Relaxed point defects in GeSn2O6 (P-421m)

Each is one defect in a periodic cell, named by the atoms that it adds and removes. Nearby atoms may have rearranged, and its site needn't be the most stable one. Unless it was free, the lattice is the bulk crystal's, which may come from another functional.

One interstitial Ge atom (Ge11O60Sn20, charge +3, atomic moments summing to 0.9 μB), loosely relaxed in r2SCAN:
91
Lattice="9.29 4.645 0 -4.645 9.29 0 0 4.645 9.2964" pbc="T T T"
O 7.955 5.596 0.632
O -3.283 8.311 0.594
O 5.97 8.346 0.638
O 3.256 10.271 0.602
Ge -0.035 2.402 0.703
O 1.355 3.763 0.651
O 6.115 3.793 0.666
O -1.468 5.502 0.666
O 3.273 5.545 0.652
Ge -0.106 6.726 0.679
Ge 4.671 6.902 0.698
Ge 4.632 11.617 0.681
Ge 0.107 11.873 0.664
O 1.241 8.51 0.86
O -1.297 10.061 0.853
Ge -0.028 9.297 2.044
O 3.803 3.212 2.141
O 0.835 1.6 2.185
O -0.935 3.21 2.166
Sn 2.314 4.65 2.213
Sn 7.058 4.719 2.237
O 0.827 6.089 2.16
O 5.568 6.091 2.161
O 3.792 7.698 2.18
O -1.017 7.765 2.17
Sn 6.871 9.236 2.237
Sn -2.763 9.26 2.23
Sn 2.709 9.303 2.224
O 5.419 10.693 2.178
O 0.986 10.816 2.15
O 3.87 12.556 2.185
O -1.211 10.027 3.542
O 1.185 8.564 3.555
Sn -0.052 2.43 3.85
O 1.38 3.83 3.841
O -1.478 5.505 3.842
O 3.266 5.465 3.836
Sn 4.682 6.878 3.841
Sn -0.004 11.741 3.844
O 1.454 13.089 3.828
Sn -0.015 6.847 3.865
O 6.001 8.389 3.877
O 3.221 10.178 3.912
Sn 4.635 11.608 3.877
O 6.047 13.042 3.932
O 3.268 14.855 3.879
O 3.626 7.796 5.4
O -0.855 7.873 5.437
O 0.854 10.722 5.42
O -3.64 10.786 5.389
Sn 2.328 4.652 5.484
O 0.991 6.149 5.462
O 5.55 6.075 5.484
O 8.368 7.876 5.489
Sn -2.264 9.306 5.491
Sn 2.252 9.278 5.486
Sn 6.919 9.284 5.497
O 5.536 10.736 5.481
O -0.972 12.451 5.456
O 3.691 12.485 5.466
Sn 2.338 13.955 5.485
Sn 0.021 6.954 7.096
Sn 4.611 6.987 7.051
O 1.417 8.436 7.141
O 6.064 8.437 7.148
O -1.434 10.152 7.148
O 3.17 10.153 7.113
O 7.874 10.157 7.102
Sn -0.003 11.623 7.073
Sn 4.597 11.632 7.088
O -3.198 13.08 7.123
O 1.403 13.113 7.148
O 6.055 13.087 7.095
O 3.212 14.811 7.119
Sn 4.677 16.249 7.051
O 3.243 5.467 7.159
Ge 7.025 9.321 8.545
Ge 2.303 13.998 8.537
O -0.963 7.898 8.616
O 3.671 7.892 8.633
Ge -2.386 9.252 8.551
Ge 2.316 9.306 8.565
O 0.957 10.707 8.637
O 5.585 10.687 8.611
Ge -2.31 13.897 8.556
O 5.578 15.322 8.627
O 3.711 17.185 8.614
O 1.015 6.063 8.687
O -0.929 12.497 8.684
O 3.616 12.532 8.687
O 0.905 15.381 8.668

O in place of one Sn atom (Ge10O61Sn19, charge +1, atomic moments summing to 2.6 μB), loosely relaxed in r2SCAN:
90
Lattice="9.29 4.645 0 -4.645 9.29 0 0 4.645 9.2964" pbc="T T T"
O 1.392 3.701 0.648
O 7.903 5.52 0.634
O -1.407 5.557 0.611
O 3.251 5.575 0.633
O 6.003 8.437 0.588
O 3.264 10.275 0.622
Ge 0.06 2.293 0.746
O 5.965 3.749 0.654
Ge 0.016 6.967 0.721
Ge 4.605 6.994 0.709
O -3.27 8.371 0.692
O 1.4 8.384 0.652
O -1.376 10.215 0.7
Ge -0.012 11.632 0.727
Ge 4.568 11.687 0.755
O -0.897 3.163 2.13
O 5.517 6.142 2.136
O 5.49 10.759 2.116
O 3.76 3.182 2.174
Sn 2.325 4.648 2.201
Sn 6.918 4.642 2.231
O 0.871 6.094 2.157
O -0.876 7.819 2.151
O 3.759 7.853 2.151
Sn 2.325 9.314 2.215
Sn 6.953 9.296 2.198
O -3.778 10.727 2.195
O 0.897 10.776 2.159
O 3.739 12.501 2.216
Sn -2.322 9.282 2.268
Sn -0.048 2.337 3.845
O 1.413 3.746 3.793
O 3.231 5.519 3.833
O -1.46 5.556 3.815
Sn -0.012 6.959 3.81
Sn 4.634 6.969 3.811
O 1.421 8.384 3.828
O 6.016 8.428 3.811
O -1.36 10.131 3.848
O 3.22 10.179 3.845
Sn 0.007 11.608 3.82
Sn 4.655 11.596 3.825
O 3.17 14.846 3.829
O -3.18 8.335 3.854
O 1.388 13.071 3.87
O -3.687 10.675 5.314
Sn 2.298 4.577 5.419
O 0.881 5.99 5.438
O 3.697 7.822 5.446
O 8.415 7.92 5.398
O 3.75 12.528 5.443
O 5.526 6.085 5.462
O -0.87 7.838 5.467
Sn -2.304 9.271 5.483
Sn 2.304 9.279 5.468
Sn 6.964 9.252 5.47
O 0.901 10.719 5.452
O 5.529 10.695 5.455
O -0.942 12.451 5.458
Sn 2.346 13.981 5.49
Sn 4.627 11.624 7.048
O 3.108 5.419 7.121
Sn 0.029 6.887 7.057
Sn 4.591 6.947 7.063
O 1.439 8.394 7.121
O 6.035 8.424 7.128
O -1.408 10.112 7.141
O 3.188 10.148 7.116
O 7.77 10.189 7.127
Sn 0.008 11.606 7.076
O 6.126 13.047 7.141
O 1.422 13.075 7.109
O -3.143 12.875 7.225
O 3.206 14.819 7.18
O 5.281 16.327 7.379
Ge -2.151 9.129 8.547
Ge 6.835 9.35 8.545
O 5.592 15.593 8.507
O 0.954 5.986 8.644
O -0.876 7.808 8.642
O 3.671 7.864 8.63
Ge 2.311 9.28 8.556
O 0.936 10.679 8.641
O 5.544 10.732 8.637
O 3.681 12.559 8.612
Ge 2.289 13.955 8.559
O 0.897 15.332 8.628
O -0.918 12.538 8.658
Ge -2.278 13.927 8.661
O 3.683 17.422 8.778
